Relaxed structures: Imma BaAg2(011) on Fm-3m Cu(110)

3 cells of BaAg2(011) on 9 of Cu(110), with [11-1] along [1-11]; the film is strained by −0.8% and −4.8% in the plane and +3.0% along its normal. The learned potential PET-MAD placed the film on the substrate, for up to three pairs of terminations. DFT then relaxed up to 6 Å on each side of the interface, with the rest of the substrate held and the rest of the film rigid, and the same atoms of each slab alone.

The interface (24 Ag, 12 Ba and 90 Cu atoms), relaxed in r2SCAN+rVV10:
126
Lattice="-5.0479 3.5694 0 -7.5718 -10.7081 0 0 0 36" pbc="T T F"
Cu -8.83 -8.925 6.546
Cu -11.354 -5.356 6.546
Cu -8.83 -5.356 6.546
Cu -6.306 -5.356 6.546
Cu -8.83 -1.787 6.546
Cu -6.306 -1.787 6.546
Cu -3.782 -1.787 6.546
Cu -6.306 1.783 6.546
Cu -3.782 1.783 6.546
Cu -10.092 -7.141 7.681
Cu -7.568 -7.141 7.681
Cu -10.092 -3.571 7.681
Cu -7.568 -3.571 7.681
Cu -5.044 -3.571 7.681
Cu -7.568 -0.002 7.681
Cu -5.044 -0.002 7.681
Cu -2.52 -0.002 7.681
Cu -5.044 3.568 7.681
Cu -8.829 -8.923 8.979
Cu -11.353 -5.354 8.979
Cu -8.829 -5.354 8.979
Cu -6.305 -5.354 8.979
Cu -8.829 -1.785 8.979
Cu -6.305 -1.785 8.979
Cu -3.781 -1.784 8.979
Cu -6.305 1.785 8.979
Cu -3.781 1.785 8.979
Cu -10.094 -7.139 10.214
Cu -7.57 -7.139 10.214
Cu -10.094 -3.57 10.214
Cu -7.57 -3.57 10.214
Cu -5.046 -3.57 10.214
Cu -7.57 0 10.214
Cu -5.046 0 10.214
Cu -2.523 0 10.214
Cu -5.046 3.569 10.214
Cu -8.834 -8.924 11.452
Cu -6.31 -8.923 11.452
Cu -8.834 -5.354 11.452
Cu -6.31 -5.354 11.452
Cu -3.786 -5.354 11.452
Cu -6.31 -1.785 11.452
Cu -3.786 -1.785 11.452
Cu -1.262 -1.785 11.452
Cu -3.786 1.785 11.452
Cu -10.101 -7.144 12.718
Cu -7.576 -7.136 12.707
Cu -5.053 -7.133 12.714
Cu -7.577 -3.568 12.702
Cu -5.049 -3.566 12.701
Cu -7.565 0.002 12.697
Cu -5.041 0.003 12.725
Cu -2.52 0.001 12.71
Cu -5.043 3.566 12.728
Cu -8.833 -8.928 13.97
Cu -6.313 -8.914 13.968
Cu -8.853 -5.345 13.963
Cu -6.321 -5.345 13.959
Cu -3.792 -5.341 13.951
Cu -6.303 -1.781 13.959
Cu -3.776 -1.79 13.959
Cu -6.289 1.778 13.977
Cu -3.787 1.778 14.005
Cu -10.108 -7.139 15.217
Cu -7.593 -7.124 15.189
Cu -5.057 -7.096 15.226
Cu -5.062 -3.574 15.19
Cu -7.591 -3.544 15.178
Cu -7.551 -0.006 15.177
Cu -2.511 -0.021 15.191
Cu -12.605 -7.134 15.261
Cu -5.012 -0.028 15.262
Cu -8.874 -8.933 16.508
Cu -6.292 -8.862 16.465
Cu -8.838 -5.303 16.505
Cu -6.374 -5.337 16.498
Cu -3.819 -5.283 16.495
Cu -3.79 -1.871 16.491
Cu -6.297 -1.792 16.481
Cu -6.215 1.744 16.48
Cu -3.76 1.75 16.622
Cu -7.607 -7.192 17.643
Cu -7.655 -3.493 17.615
Cu -2.488 -0.173 17.603
Cu -7.498 0.015 17.619
Cu -10.066 -7.025 17.663
Cu -5.083 -7.026 17.727
Cu -5.147 -3.612 17.698
Cu -7.473 -10.551 17.754
Cu -4.967 -0.169 17.85
Ag -5.929 1.892 19.127
Ag -11.222 -5.165 19.307
Ag -6.69 -1.86 19.279
Ba -9.736 -9.077 19.881
Ag -4.402 -6.022 20.045
Ba -7.781 -5.29 20.058
Ba -3.662 -2.76 20.258
Ag -5.186 -0.072 20.784
Ag -12.133 -7.172 20.931
Ag -5.377 -4.573 22.406
Ag -1.318 -1.763 22.355
Ag -9.713 -6.867 22.458
Ba -6.236 -7.657 23.05
Ba -7.136 -1.713 23.159
Ag -8.02 -4.887 23.611
Ag -3.838 -2.439 23.609
Ba -3.148 0.759 23.562
Ag -12.36 -7.064 23.665
Ba -9.766 -6.725 25.947
Ba -5.559 -4.345 25.947
Ba -6.401 1.604 25.947
Ag -7.996 -9.548 26.068
Ag -8.837 -3.599 26.068
Ag -4.631 -1.219 26.068
Ag -6.422 -7.461 27.092
Ag -7.264 -1.512 27.092
Ag -3.057 0.867 27.092
Ag -7.755 -5.36 28.387
Ag -3.548 -2.98 28.387
Ag -4.389 2.969 28.387
Ag -10.403 -5.616 29.081
Ag -6.197 -3.236 29.081
Ag -1.99 -0.857 29.081
Ba -8.617 -8.466 29.566
Ba -4.411 -6.086 29.566
Ba -5.252 -0.137 29.566

The strained slab of Imma BaAg2(011) alone (24 Ag and 12 Ba atoms), relaxed in r2SCAN+rVV10:
36
Lattice="-5.0479 3.5694 0 -7.5718 -10.7081 0 0 0 23.04" pbc="T T F"
Ba -7.529 -5.8 6.714
Ba -3.322 -3.42 6.714
Ba -4.164 2.529 6.714
Ag -10.791 -5.078 7.19
Ag -6.585 -2.698 7.19
Ag -2.378 -0.318 7.19
Ag -8.386 -8.909 7.895
Ag -9.227 -2.96 7.895
Ag -5.021 -0.581 7.895
Ag -9.715 -6.799 9.174
Ag -5.509 -4.42 9.174
Ag -6.35 1.529 9.174
Ag -12.351 -7.092 10.214
Ag -8.144 -4.712 10.214
Ag -3.938 -2.333 10.214
Ba -6.376 -7.547 10.325
Ba -7.217 -1.598 10.325
Ba -3.011 0.782 10.325
Ba -9.761 -6.693 12.707
Ba -5.554 -4.313 12.707
Ba -6.396 1.635 12.707
Ag -7.991 -9.516 12.827
Ag -8.832 -3.567 12.827
Ag -4.625 -1.187 12.827
Ag -6.417 -7.429 13.851
Ag -7.258 -1.481 13.851
Ag -3.052 0.899 13.851
Ag -7.749 -5.328 15.146
Ag -3.543 -2.948 15.146
Ag -4.384 3.001 15.146
Ag -10.398 -5.584 15.84
Ag -6.191 -3.205 15.84
Ag -1.985 -0.825 15.84
Ba -8.612 -8.434 16.326
Ba -4.405 -6.055 16.326
Ba -5.247 -0.106 16.326
